Relaxed structures from a DFT study of one Ar atom in borosilicate glass with four B to 15 Si (modelled as Si30B8O72)

They can include metastable forms, forms that only their symmetry keeps from distorting, and reference structures, such as a clean host or a free molecule. Many lattices were held, and may come from another functional. Learned potentials proposed many of the starting structures, and made any amorphous part.

A cell of the film with one added Ar (1 Ar, 8 B, 72 O and 30 Si atoms), relaxed in r2SCAN+rVV10:
111
Lattice="11.9836 0.0909 0.2505 0.0905 11.5842 0.0179 0.25 0.0179 11.8101" pbc="T T T"
Si 0.678 1.615 0.225
Si 3.201 8.198 0.178
Si 0.963 10.21 0.19
Si 10.049 10.128 0.267
O 11.059 1.873 0.354
O 6.654 7.873 0.537
O 8.9 2.736 0.581
O 1.06 0.13 0.736
O 2.211 9.355 0.709
O 11.495 9.73 0.921
B 10.076 2.353 1.168
O 1.297 2.72 1.206
Si 8.095 8.111 1.185
O 9.256 11.117 1.298
B 9.923 6.112 1.443
O 3.464 7.165 1.4
O 8.731 6.73 1.731
O 10.663 5.557 2.423
O 7.936 9.132 2.435
O 10.303 2.475 2.499
O 3.552 2.928 2.519
Si 1.936 3.006 2.648
Si 8.697 10.533 2.728
Si 3.619 7.39 2.997
O 5.918 3.9 3.058
O 1.518 4.512 3.089
O 3.373 8.945 3.335
O 5.449 1.308 3.42
Si 4.834 2.779 3.481
O 5.102 6.958 3.501
O 7.696 11.541 3.457
O 1.423 1.94 3.741
O 8.131 3.363 3.677
B 7.105 4.249 3.657
O 9.953 10.253 3.672
B 10.762 5.529 3.783
O 2.487 6.556 3.78
Si 9.698 3.037 3.888
O 0.302 11.207 3.948
B 2.129 5.276 4.048
Si 6.207 0.141 4.212
O 5.381 10.394 4.178
O 7.199 5.468 4.269
O 2.938 11.369 4.262
O 10.509 4.343 4.411
Si 3.823 10.027 4.426
Si 1.43 0.52 4.488
O 11.158 6.635 4.471
Si 5.946 6.395 4.764
Si 11.014 10.538 4.836
O 9.908 1.86 4.946
O 4.416 3.034 5.024
O 2.44 4.731 5.266
O 11.507 9.11 5.402
O 6.578 7.585 5.641
O 4.948 5.535 5.703
Si 10.816 7.67 5.659
O 9.211 7.853 5.711
O 6.482 0.471 5.785
Si 3.892 4.318 5.852
O 3.636 9.398 5.911
O 10.329 11.393 6.05
O 1.188 0.734 6.065
B 9.802 1.106 6.073
Si 7.829 8.198 6.457
O 7.632 9.795 6.532
O 11.419 7.124 7.044
Ar 9.365 4.79 7.114
Si 6.734 11.026 7.067
O 9.29 1.651 7.209
O 3.76 3.867 7.367
Si 3.85 9.842 7.459
Si 1.457 0.439 7.62
O 5.314 10.503 7.616
O 2.734 10.946 7.836
O 7.905 7.62 7.958
O 1.875 1.867 8.246
O 7.389 0.204 8.264
O 7.134 2.831 8.27
Si 8.2 1.598 8.391
O 1.529 7.196 8.37
O 3.742 8.563 8.433
Si 11.918 7.45 8.534
O 12.169 11.524 8.554
O 6.793 5.406 8.792
Si 3.706 4.347 8.897
O 3.755 5.951 8.931
O 11.519 8.968 8.942
Si 2.947 7.331 9.114
Si 7.446 6.807 9.258
Si 6.569 3.907 9.354
B 1.905 2.46 9.471
O 11.247 6.358 9.502
O 2.397 3.73 9.617
O 4.999 3.722 9.646
Si 11.851 10.384 9.647
O 8.928 1.768 9.837
O 6.347 7.698 10.046
O 8.71 6.521 10.22
O 9.941 4.175 10.267
O 1.174 10.173 10.369
O 1.474 1.756 10.539
Si 10.123 5.775 10.476
O 10.586 10.772 10.608
O 7.388 3.69 10.738
O 2.751 7.519 10.71
Si 8.887 3.064 10.822
B 6.065 8.134 11.304
O 4.889 8.8 11.53
O 9.377 8.818 11.935
O 10.633 6.011 11.983

A cell of the film with one added Ar (1 Ar, 8 B, 72 O and 30 Si atoms), relaxed in r2SCAN+rVV10:
111
Lattice="11.9836 0.0909 0.2505 0.0905 11.5842 0.0179 0.25 0.0179 11.8101" pbc="T T T"
Si 0.683 1.594 0.149
Si 3.331 8.359 0.137
Si 0.994 10.181 0.211
O 11.083 1.972 0.282
O 10.162 5.719 0.382
O 6.625 8.165 0.431
Si 10.128 10.116 0.355
O 8.88 2.696 0.482
O 0.969 0.117 0.724
O 2.292 9.422 0.759
O 11.567 9.628 0.959
B 10.087 2.445 1.08
O 1.408 2.651 1.099
Si 8.031 8.193 1.172
O 3.825 7.356 1.299
O 9.388 11.102 1.428
B 9.678 6.092 1.593
O 8.469 6.735 1.697
O 10.326 2.692 2.394
O 7.911 9.175 2.453
Si 1.889 2.889 2.605
O 3.515 2.902 2.609
O 10.41 5.8 2.677
Si 8.746 10.51 2.818
Si 3.797 7.33 2.91
O 1.347 4.36 3.02
O 5.883 3.899 3.111
O 2.674 6.269 3.327
O 5.485 1.293 3.39
Si 4.828 2.739 3.522
O 5.254 6.946 3.499
O 3.367 8.78 3.473
O 7.77 11.556 3.535
O 1.341 1.769 3.626
O 8.099 3.281 3.646
B 7.095 4.193 3.692
Si 9.688 3.045 3.836
B 2.158 5.126 3.815
O 9.936 10.107 3.806
O 5.413 10.346 3.94
B 10.673 5.567 3.983
O 0.315 11.004 4.014
Si 6.21 0.092 4.164
O 2.951 11.285 4.168
Si 1.43 0.391 4.446
O 7.239 5.383 4.35
Si 3.895 9.991 4.381
O 10.401 4.336 4.513
O 11.253 6.544 4.745
O 9.979 1.757 4.752
Si 5.989 6.332 4.803
Si 10.995 10.446 4.96
O 4.454 2.948 5.087
O 2.475 4.65 5.056
O 4.92 5.491 5.672
O 9.167 7.733 5.735
O 11.421 9.061 5.669
O 6.326 0.342 5.77
Si 3.862 4.278 5.794
O 6.559 7.492 5.755
Ar 1.994 7.452 5.855
Si 10.771 7.592 5.87
O 3.888 9.565 5.936
O 1.245 0.653 6.027
B 9.824 1.142 5.959
O 10.33 11.426 6.088
Si 7.823 8.138 6.515
O 7.617 9.737 6.524
O 9.273 1.813 7.01
Si 6.74 10.977 7.078
O 3.575 3.937 7.312
O 11.213 7.051 7.322
Si 3.928 9.881 7.52
Si 1.492 0.427 7.599
O 5.405 10.466 7.833
O 2.802 10.983 7.866
O 7.978 7.625 8.034
O 7.503 0.23 8.139
Si 8.24 1.66 8.241
O 1.862 1.89 8.176
O 7.134 2.859 8.15
O 3.666 8.546 8.382
O 1.407 7.215 8.607
O 12.219 11.516 8.573
O 6.824 5.409 8.764
Si 11.802 7.478 8.759
Si 3.636 4.361 8.855
O 3.675 5.961 8.941
O 11.427 9.028 9.025
Si 2.903 7.356 9.166
Si 6.551 3.894 9.262
Si 7.426 6.807 9.298
B 1.9 2.428 9.425
O 4.974 3.721 9.502
O 2.378 3.696 9.627
O 8.978 1.794 9.685
Si 11.874 10.42 9.705
O 11.178 6.484 9.846
O 6.274 7.707 9.992
O 9.86 4.202 10.187
O 8.602 6.525 10.369
O 1.219 10.129 10.388
O 1.487 1.659 10.459
Si 10.003 5.753 10.634
Si 8.858 3.036 10.727
O 7.331 3.598 10.654
O 10.669 10.847 10.733
O 2.838 7.583 10.761
B 6.051 8.333 11.18
O 4.906 9.077 11.334
O 9.433 8.826 11.998

A cell of the film with one added Ar (1 Ar, 8 B, 72 O and 30 Si atoms), relaxed in r2SCAN+rVV10:
111
Lattice="11.9836 0.0909 0.2505 0.0905 11.5842 0.0179 0.25 0.0179 11.8101" pbc="T T T"
Si 3.235 8.23 0.14
Si 0.65 1.632 0.232
Si 1 10.237 0.186
Si 10.091 10.149 0.278
O 11.028 1.861 0.402
O 6.68 7.937 0.524
O 8.897 2.796 0.556
O 1.079 0.157 0.735
O 2.258 9.388 0.689
O 11.539 9.742 0.921
B 10.054 2.41 1.179
O 1.278 2.744 1.197
Si 8.118 8.144 1.189
O 9.305 11.135 1.317
O 3.51 7.194 1.359
B 9.905 6.108 1.48
O 8.718 6.749 1.734
O 7.968 9.16 2.443
O 10.271 2.599 2.503
O 3.538 2.948 2.495
O 10.639 5.595 2.486
Si 1.922 3.018 2.638
Si 8.732 10.559 2.742
Si 3.634 7.413 2.96
O 5.89 3.942 3.055
O 1.49 4.518 3.083
O 3.386 8.969 3.297
O 5.456 1.341 3.39
O 7.722 11.582 3.437
Si 4.817 2.802 3.461
O 5.104 6.983 3.498
O 1.429 1.937 3.726
O 8.069 3.337 3.729
B 7.076 4.262 3.672
O 2.482 6.575 3.706
O 9.973 10.277 3.707
B 10.726 5.562 3.845
Si 9.652 3.075 3.916
B 2.117 5.306 4.011
O 0.341 11.191 3.99
O 5.41 10.418 4.114
Si 6.222 0.174 4.175
O 7.195 5.487 4.267
O 2.971 11.382 4.279
Si 3.861 10.037 4.392
Si 1.46 0.532 4.502
O 10.391 4.405 4.49
O 11.204 6.641 4.528
Si 5.944 6.415 4.763
O 9.934 1.852 4.908
Si 11.036 10.547 4.873
O 4.383 3.049 5.001
O 2.435 4.788 5.237
O 11.504 9.118 5.463
O 4.947 5.545 5.695
O 6.571 7.6 5.652
Si 10.807 7.677 5.699
O 9.2 7.854 5.669
O 6.475 0.497 5.753
Si 3.874 4.342 5.828
O 3.721 9.372 5.866
O 1.238 0.784 6.078
B 9.841 1.139 6.062
O 10.364 11.424 6.077
Si 7.836 8.224 6.436
O 7.646 9.825 6.487
Si 6.752 11.057 7.033
O 11.332 7.128 7.115
O 9.336 1.718 7.183
O 3.713 3.886 7.338
Ar 11.845 3.897 7.364
Si 3.9 9.815 7.418
Si 1.516 0.424 7.619
O 5.34 10.526 7.601
O 2.731 10.862 7.781
O 7.954 7.678 7.946
O 7.425 0.245 8.212
O 7.19 2.879 8.213
O 2.046 1.787 8.297
O 1.546 7.248 8.325
Si 8.239 1.637 8.355
O 3.813 8.533 8.388
Si 11.928 7.484 8.565
O 12.206 11.561 8.555
O 6.873 5.444 8.728
Si 3.719 4.346 8.873
O 3.742 5.948 8.924
O 11.538 9.008 8.954
Si 2.965 7.345 9.082
Si 7.504 6.842 9.235
Si 6.618 3.951 9.293
B 1.955 2.433 9.491
O 2.45 3.7 9.64
O 5.049 3.754 9.572
O 11.328 6.407 9.596
Si 11.881 10.424 9.652
O 8.943 1.791 9.816
O 6.391 7.704 10.033
O 9.966 4.197 10.218
O 8.766 6.558 10.201
O 1.209 10.21 10.365
O 1.389 1.787 10.529
Si 10.16 5.787 10.494
O 10.622 10.808 10.623
O 7.412 3.732 10.69
O 2.767 7.562 10.675
Si 8.906 3.096 10.789
B 6.1 8.167 11.278
O 4.919 8.831 11.479
O 9.421 8.837 11.949
O 10.615 5.948 12.027

A cell of the film (8 B, 72 O and 30 Si atoms), relaxed in r2SCAN+rVV10:
110
Lattice="11.9836 0.0909 0.2505 0.0905 11.5842 0.0179 0.25 0.0179 11.8101" pbc="T T T"
Si 0.676 1.619 0.222
Si 3.214 8.192 0.164
Si 0.994 10.217 0.191
Si 10.085 10.119 0.296
O 11.054 1.86 0.372
O 8.912 2.764 0.539
O 6.684 7.88 0.521
O 1.081 0.14 0.731
O 2.252 9.371 0.697
O 11.537 9.726 0.938
B 10.078 2.398 1.156
O 1.286 2.734 1.196
Si 8.112 8.102 1.196
O 9.293 11.099 1.336
O 3.459 7.164 1.394
B 9.904 6.076 1.487
O 8.716 6.713 1.75
O 7.941 9.122 2.445
O 10.299 2.596 2.479
O 3.519 2.925 2.528
O 10.656 5.581 2.489
Si 1.903 2.996 2.65
Si 8.704 10.517 2.752
Si 3.608 7.38 2.994
O 5.879 3.905 3.063
O 1.471 4.494 3.106
O 3.344 8.929 3.349
O 5.434 1.305 3.394
O 7.688 11.537 3.441
Si 4.807 2.77 3.479
O 5.095 6.965 3.498
O 1.381 1.909 3.719
O 8.084 3.337 3.679
B 7.072 4.24 3.659
O 9.934 10.225 3.731
B 10.736 5.548 3.85
O 2.486 6.526 3.766
Si 9.663 3.066 3.889
O 0.296 11.159 3.985
B 2.105 5.258 4.05
O 5.369 10.388 4.142
Si 6.193 0.137 4.183
O 7.18 5.46 4.266
O 2.93 11.366 4.254
Si 3.815 10.024 4.419
Si 1.416 0.503 4.49
O 10.404 4.385 4.489
O 11.199 6.632 4.534
Si 5.928 6.385 4.762
O 9.918 1.831 4.875
Si 10.997 10.523 4.891
O 4.391 3.009 5.026
O 2.417 4.714 5.269
O 11.468 9.105 5.504
O 4.923 5.519 5.685
O 6.55 7.565 5.661
Si 10.789 7.65 5.715
O 9.18 7.808 5.684
O 6.459 0.471 5.756
Si 3.872 4.301 5.847
O 3.652 9.415 5.915
B 9.809 1.141 6.042
O 1.195 0.74 6.067
O 10.322 11.422 6.079
Si 7.815 8.191 6.442
O 7.627 9.792 6.475
Si 6.748 11.029 7.033
O 9.3 1.747 7.149
O 11.318 7.088 7.126
O 3.752 3.859 7.365
Si 3.869 9.861 7.462
Si 1.468 0.45 7.623
O 5.339 10.511 7.622
O 2.755 10.966 7.838
O 7.926 7.664 7.96
O 7.447 0.209 8.199
O 1.882 1.881 8.245
O 7.134 2.832 8.23
Si 8.223 1.621 8.34
O 1.528 7.24 8.337
O 3.755 8.583 8.436
Si 11.911 7.461 8.573
O 12.183 11.532 8.564
O 6.882 5.405 8.721
Si 3.715 4.362 8.887
O 3.74 5.967 8.899
O 11.511 8.984 8.959
Si 2.943 7.352 9.097
Si 7.488 6.808 9.24
Si 6.6 3.924 9.308
B 1.913 2.469 9.472
O 2.426 3.729 9.631
O 5.031 3.778 9.622
O 11.319 6.385 9.608
Si 11.861 10.396 9.661
O 8.945 1.773 9.792
O 6.357 7.645 10.041
O 9.957 4.176 10.198
O 8.753 6.538 10.207
O 1.193 10.177 10.37
O 1.455 1.768 10.53
Si 10.145 5.762 10.496
O 10.608 10.779 10.641
O 7.41 3.7 10.694
O 2.748 7.523 10.697
Si 8.907 3.07 10.775
B 6.084 8.109 11.291
O 4.908 8.773 11.512
O 10.597 5.903 12.032
O 9.424 8.8 11.967

A cell of the film with one added Ar (1 Ar, 8 B, 72 O and 30 Si atoms), relaxed in r2SCAN+rVV10:
111
Lattice="11.3768 0.2237 0.1267 0.2234 11.6565 -0.1698 0.1243 -0.1699 11.7415" pbc="T T T"
O 10.679 2.821 0.162
Si 9.319 6.742 0.434
O 10.172 5.376 0.487
Si 6.513 5.707 0.472
O 5.585 2.435 0.644
Si 11.306 4.24 0.649
O 3.49 4.095 0.845
O 10.652 10.873 0.83
O 7.832 6.455 1
Si 6.396 1.133 1.191
O 9.993 7.853 1.391
Si 4.847 3.592 1.537
O 7.868 1.574 1.68
O 5.858 4.844 1.677
O 0.422 3.825 2.059
Si 10.917 11.087 2.408
O 5.574 0.524 2.459
O 2.908 0.788 2.53
O 1.047 11.385 2.47
B 2.362 11.39 2.788
O 4.479 2.877 2.94
Si 9.796 8.38 2.905
Si 8.663 1.762 3.077
O 9.558 3.107 3.05
O 10.75 9.654 3.135
O 9.63 0.471 3.233
Si 4.331 1.266 3.168
O 8.255 8.85 3.151
Si 11.03 3.583 3.531
O 2.993 10.421 3.538
Ar 2.821 6.26 3.812
O 10.157 7.193 3.931
O 0.376 2.143 4.19
O 6.805 6.92 4.224
O 7.609 1.973 4.307
O 6.831 4.262 4.442
Si 7.358 8.437 4.426
O 10.946 4.802 4.571
O 6.151 9.478 4.666
O 4.333 1.041 4.766
B 2.723 9.982 4.807
B 7.061 3.028 4.997
Si 10.161 6.101 5.113
Si 7.103 5.672 5.217
O 1.447 9.744 5.207
B 3.342 1.624 5.502
Si 0.614 1.487 5.647
O 8.685 5.635 5.581
O 2.158 0.958 5.665
O 3.724 9.758 5.7
O 8.306 8.393 5.752
O 3.475 2.905 5.961
Si 5.285 9.691 6.029
O 11.103 0.386 6.057
O 6.726 2.882 6.318
Si 0.411 10.336 6.28
O 10.95 6.679 6.394
O 10.565 9.534 6.465
O 6.214 5.889 6.559
O 0.343 2.599 6.78
O 5.765 11.035 6.802
Si 9.067 9.193 6.922
O 5.583 8.43 7.014
O 3.668 6.685 7.084
O 8.349 10.613 7.12
B 3.84 3.184 7.242
O 9.119 2.815 7.335
B 2.997 5.549 7.426
Si 5.262 6.893 7.408
O 1.657 5.509 7.564
Si 7.543 2.615 7.675
O 3.746 4.439 7.715
Si 11.496 6.152 7.823
O 1.031 10.468 7.765
Si 7.045 11.269 7.775
Si 10.559 3.237 7.949
O 4.283 2.16 8.039
O 7.175 1.15 8.212
O 10.64 4.828 8.235
O 9.019 8.332 8.294
O 7.12 3.657 8.845
O 2.309 0.703 8.937
O 11.316 7.307 8.947
O 5.457 6.657 9.001
Si 1.918 10.894 9.032
O 6.743 10.558 9.193
O 10.79 2.431 9.322
O 3.138 9.869 9.253
Si 3.606 1.559 9.377
Si 10.017 8.088 9.55
O 4.684 0.643 10.132
B 7.546 3.665 10.144
B 3.868 9.206 10.192
O 10.376 9.508 10.229
O 3.104 2.745 10.319
O 3.56 5.341 10.378
Si 4.568 6.604 10.362
O 3.601 7.895 10.411
O 1.022 10.904 10.383
Si 5.823 11.052 10.416
O 8.49 2.777 10.588
O 9.743 0.48 10.738
Si 9.941 2.08 10.655
O 9.338 7.133 10.663
O 4.885 9.816 10.881
O 7.004 4.569 10.982
Si 10.87 10.851 10.975
Si 2.899 4.093 11.153
O 1.317 4.316 11.375
O 5.549 6.589 11.646
O 6.805 11.506 11.611

A cell of the film with one added Ar (1 Ar, 8 B, 72 O and 30 Si atoms), relaxed in r2SCAN+rVV10:
111
Lattice="11.3768 0.2237 0.1267 0.2234 11.6565 -0.1698 0.1243 -0.1699 11.7415" pbc="T T T"
O 10.681 2.82 0.166
Si 9.321 6.742 0.435
O 10.17 5.374 0.491
Si 6.514 5.711 0.47
O 5.591 2.441 0.644
Si 11.307 4.241 0.653
O 3.491 4.095 0.842
O 10.656 10.872 0.827
O 7.832 6.459 0.999
Si 6.401 1.139 1.192
O 9.997 7.854 1.39
Si 4.849 3.596 1.535
O 7.873 1.579 1.682
O 5.856 4.851 1.676
O 0.425 3.823 2.061
Ar 2.082 6.973 2.389
Si 10.922 11.088 2.404
O 5.579 0.53 2.46
O 2.912 0.79 2.529
O 1.052 11.385 2.464
B 2.367 11.39 2.784
O 4.479 2.882 2.938
Si 9.802 8.381 2.904
Si 8.669 1.765 3.079
O 9.561 3.11 3.056
O 10.755 9.656 3.134
O 9.637 0.473 3.23
Si 4.334 1.271 3.167
O 8.26 8.85 3.15
Si 11.035 3.584 3.534
O 2.997 10.421 3.533
O 10.161 7.194 3.931
O 0.38 2.143 4.191
O 6.812 6.92 4.227
O 7.616 1.971 4.31
O 6.842 4.261 4.446
Si 7.364 8.438 4.426
O 10.956 4.805 4.573
O 6.157 9.479 4.664
O 4.337 1.044 4.765
B 2.727 9.983 4.803
B 7.069 3.027 5
Si 10.169 6.104 5.114
Si 7.113 5.672 5.221
O 1.451 9.743 5.201
B 3.346 1.625 5.503
Si 0.619 1.486 5.648
O 8.694 5.636 5.584
O 2.163 0.959 5.667
O 3.728 9.767 5.697
O 8.312 8.396 5.752
O 3.48 2.906 5.963
Si 5.288 9.693 6.026
O 11.109 0.385 6.057
O 6.732 2.88 6.32
Si 0.418 10.335 6.278
O 10.96 6.684 6.394
O 10.57 9.536 6.468
O 6.225 5.888 6.563
O 0.347 2.598 6.782
O 5.77 11.035 6.802
Si 9.072 9.193 6.924
O 5.583 8.428 7.008
O 3.673 6.674 7.055
O 8.352 10.612 7.128
B 3.844 3.183 7.244
O 9.123 2.81 7.34
B 3.001 5.545 7.419
Si 5.262 6.891 7.4
O 1.662 5.509 7.568
Si 7.546 2.612 7.678
O 3.749 4.437 7.72
Si 11.501 6.153 7.824
O 1.043 10.467 7.76
Si 7.047 11.268 7.779
O 4.288 2.158 8.04
Si 10.563 3.238 7.95
O 7.176 1.149 8.217
O 10.642 4.83 8.23
O 9.023 8.328 8.293
O 7.124 3.656 8.847
O 2.312 0.705 8.94
O 11.321 7.307 8.949
O 5.442 6.661 8.995
Si 1.924 10.893 9.03
O 6.738 10.557 9.196
O 10.797 2.437 9.326
O 3.148 9.874 9.252
Si 3.608 1.562 9.379
Si 10.021 8.087 9.551
O 4.685 0.649 10.139
B 7.55 3.665 10.146
B 3.87 9.213 10.199
O 10.376 9.508 10.227
O 3.104 2.752 10.314
O 3.554 5.348 10.381
Si 4.563 6.609 10.362
O 3.6 7.903 10.421
O 1.026 10.899 10.38
Si 5.823 11.057 10.421
O 8.495 2.778 10.59
O 9.75 0.481 10.735
Si 9.946 2.082 10.657
O 9.342 7.131 10.663
O 4.884 9.823 10.891
O 7.008 4.57 10.984
Si 10.874 10.851 10.972
Si 2.897 4.097 11.152
O 1.316 4.318 11.377
O 5.552 6.593 11.64
O 6.81 11.512 11.612

A cell of the film with one added Ar (1 Ar, 8 B, 72 O and 30 Si atoms), relaxed in r2SCAN+rVV10:
111
Lattice="11.3768 0.2237 0.1267 0.2234 11.6565 -0.1698 0.1243 -0.1699 11.7415" pbc="T T T"
O 6.746 11.715 -0.073
O 10.582 2.751 0.112
O 10.211 5.334 0.422
Si 9.339 6.691 0.438
Si 6.491 5.732 0.454
Si 11.29 4.139 0.573
O 5.552 2.477 0.687
O 10.435 10.855 0.825
O 3.435 4.168 0.94
O 7.851 6.397 0.997
Si 6.382 1.183 1.233
O 10.047 7.775 1.405
Si 4.816 3.642 1.579
O 7.841 1.648 1.736
O 5.821 4.904 1.678
O 0.415 3.725 1.977
O 0.991 11.461 2.267
Si 10.865 11.106 2.36
O 5.53 0.552 2.471
O 2.859 0.869 2.487
B 2.28 11.472 2.69
Si 9.881 8.366 2.9
O 4.473 2.915 2.986
Si 8.657 1.782 3.125
O 9.556 3.125 3.123
O 8.332 8.808 3.147
O 10.809 9.669 3.098
Si 4.281 1.301 3.164
O 9.612 0.478 3.252
Si 11.068 3.573 3.496
O 2.855 10.493 3.465
O 10.302 7.239 3.967
O 0.412 2.136 4.163
O 6.899 6.899 4.275
O 7.611 1.938 4.366
Si 7.46 8.416 4.445
O 6.913 4.243 4.476
O 11.095 4.835 4.487
O 6.254 9.454 4.684
O 4.25 1.015 4.751
B 2.695 10.092 4.762
B 7.043 2.997 5.03
Si 10.304 6.099 5.099
Si 7.242 5.642 5.241
O 1.456 9.931 5.291
B 3.314 1.629 5.528
O 8.832 5.6 5.535
O 3.774 9.802 5.532
O 2.113 1.009 5.749
Si 0.572 1.536 5.653
O 8.447 8.396 5.743
O 3.523 2.894 6.005
Si 5.288 9.618 5.984
O 11.02 0.467 6.078
O 6.607 2.832 6.32
O 11.065 6.629 6.419
Si 0.424 10.487 6.387
O 6.433 5.838 6.635
O 10.661 9.59 6.649
O 0.238 2.673 6.741
O 3.798 6.232 6.826
O 5.44 8.28 6.897
O 5.761 10.894 6.867
Si 9.138 9.186 6.961
O 8.362 10.574 7.147
O 8.996 2.873 7.328
B 3.85 3.035 7.32
Si 5.271 6.729 7.331
B 3.015 5.304 7.448
Ar 2.174 8.251 7.568
Si 7.434 2.582 7.676
O 1.685 5.414 7.66
O 1.047 10.808 7.849
Si 7.048 11.2 7.808
Si 10.453 3.238 7.937
Si 11.521 6.083 7.875
O 4.285 1.945 8.022
O 3.657 4.202 7.954
O 7.149 1.095 8.195
O 10.588 4.812 8.277
O 9.032 8.269 8.292
O 6.956 3.59 8.855
O 5.327 6.607 8.947
O 11.303 7.222 9.009
Si 1.855 11.1 9.213
O 2.247 0.924 9.281
O 10.663 2.36 9.27
O 6.806 10.521 9.256
Si 3.703 1.584 9.492
O 3.093 10.109 9.497
Si 10.011 8.038 9.564
B 7.425 3.64 10.138
O 4.761 0.614 10.185
O 10.367 9.48 10.2
B 3.871 9.322 10.29
O 3.498 2.877 10.388
Si 4.528 6.67 10.361
O 3.606 7.998 10.377
O 3.449 5.479 10.497
O 0.88 11.001 10.494
Si 5.903 11.042 10.484
Si 9.818 2.034 10.613
O 8.39 2.772 10.573
O 9.572 0.438 10.691
O 9.307 7.125 10.689
O 6.915 4.572 10.965
O 4.951 9.827 10.967
Si 10.727 10.847 10.978
Si 2.934 4.127 11.198
O 1.323 4.108 11.278
O 5.575 6.656 11.601

A cell of the film with one added Ar (1 Ar, 8 B, 72 O and 30 Si atoms), relaxed in r2SCAN+rVV10:
111
Lattice="11.3768 0.2237 0.1267 0.2234 11.6565 -0.1698 0.1243 -0.1699 11.7415" pbc="T T T"
O 10.668 2.825 0.13
Si 6.508 5.711 0.431
Si 9.313 6.747 0.393
O 10.167 5.383 0.455
O 5.582 2.443 0.606
Si 11.299 4.244 0.615
O 3.484 4.103 0.809
O 10.645 10.877 0.79
O 7.826 6.461 0.959
Si 6.396 1.143 1.155
O 9.981 7.868 1.343
Si 4.843 3.599 1.499
O 7.867 1.586 1.645
O 5.854 4.85 1.638
Ar 1.995 7.37 1.785
O 0.419 3.826 2.023
O 5.573 0.531 2.422
Si 10.914 11.092 2.366
O 1.048 11.381 2.421
O 2.906 0.794 2.489
B 2.362 11.393 2.744
O 4.476 2.883 2.902
Si 9.787 8.387 2.86
Si 8.662 1.772 3.042
O 9.554 3.119 3.022
Si 4.329 1.272 3.129
O 8.245 8.853 3.108
O 10.738 9.662 3.098
O 9.634 0.483 3.192
Si 11.029 3.59 3.497
O 2.993 10.428 3.498
O 10.151 7.195 3.881
O 0.374 2.147 4.155
O 6.797 6.926 4.19
O 7.607 1.977 4.271
O 6.826 4.266 4.403
Si 7.354 8.442 4.388
O 10.955 4.812 4.534
O 6.151 9.487 4.633
O 4.33 1.048 4.728
B 2.72 9.989 4.766
B 7.057 3.034 4.959
Si 10.159 6.109 5.069
Si 7.102 5.675 5.178
O 1.441 9.755 5.163
B 3.34 1.633 5.464
O 8.685 5.635 5.533
O 2.157 0.967 5.632
Si 0.613 1.495 5.613
O 8.311 8.395 5.708
O 3.719 9.762 5.659
O 3.474 2.916 5.92
O 11.102 0.394 6.024
Si 5.279 9.697 5.992
Si 0.41 10.344 6.243
O 6.725 2.889 6.28
O 10.942 6.695 6.351
O 10.563 9.544 6.434
O 6.221 5.891 6.526
O 0.343 2.608 6.746
O 5.752 11.039 6.771
Si 9.063 9.197 6.882
O 3.669 6.677 7.016
O 5.577 8.432 6.972
O 8.336 10.613 7.074
B 3.831 3.189 7.204
O 9.118 2.817 7.298
B 2.989 5.552 7.379
Si 5.256 6.893 7.363
O 1.649 5.524 7.519
Si 7.541 2.618 7.636
O 3.728 4.439 7.687
O 1.037 10.473 7.724
Si 7.038 11.272 7.737
Si 11.489 6.164 7.779
Si 10.556 3.248 7.911
O 4.273 2.161 7.997
O 7.171 1.153 8.17
O 10.632 4.84 8.188
O 9.01 8.336 8.254
O 7.117 3.659 8.807
O 2.301 0.712 8.912
O 11.31 7.318 8.904
O 5.435 6.662 8.957
Si 1.921 10.896 8.995
O 3.15 9.881 9.207
O 6.741 10.563 9.158
Si 3.603 1.566 9.341
O 10.788 2.45 9.29
Si 10.01 8.092 9.509
O 4.686 0.653 10.092
B 7.541 3.665 10.107
B 3.87 9.22 10.157
O 10.364 9.512 10.19
O 3.109 2.756 10.282
O 3.542 5.356 10.346
Si 4.556 6.613 10.325
O 1.024 10.889 10.345
O 3.597 7.911 10.379
Si 5.823 11.063 10.381
Si 9.937 2.086 10.618
O 8.483 2.774 10.551
O 9.333 7.131 10.618
O 9.751 0.484 10.692
O 7.001 4.571 10.945
O 4.881 9.831 10.852
Si 10.869 10.851 10.935
Si 2.891 4.101 11.117
O 1.309 4.314 11.337
O 5.544 6.593 11.603
O 6.807 11.518 11.574
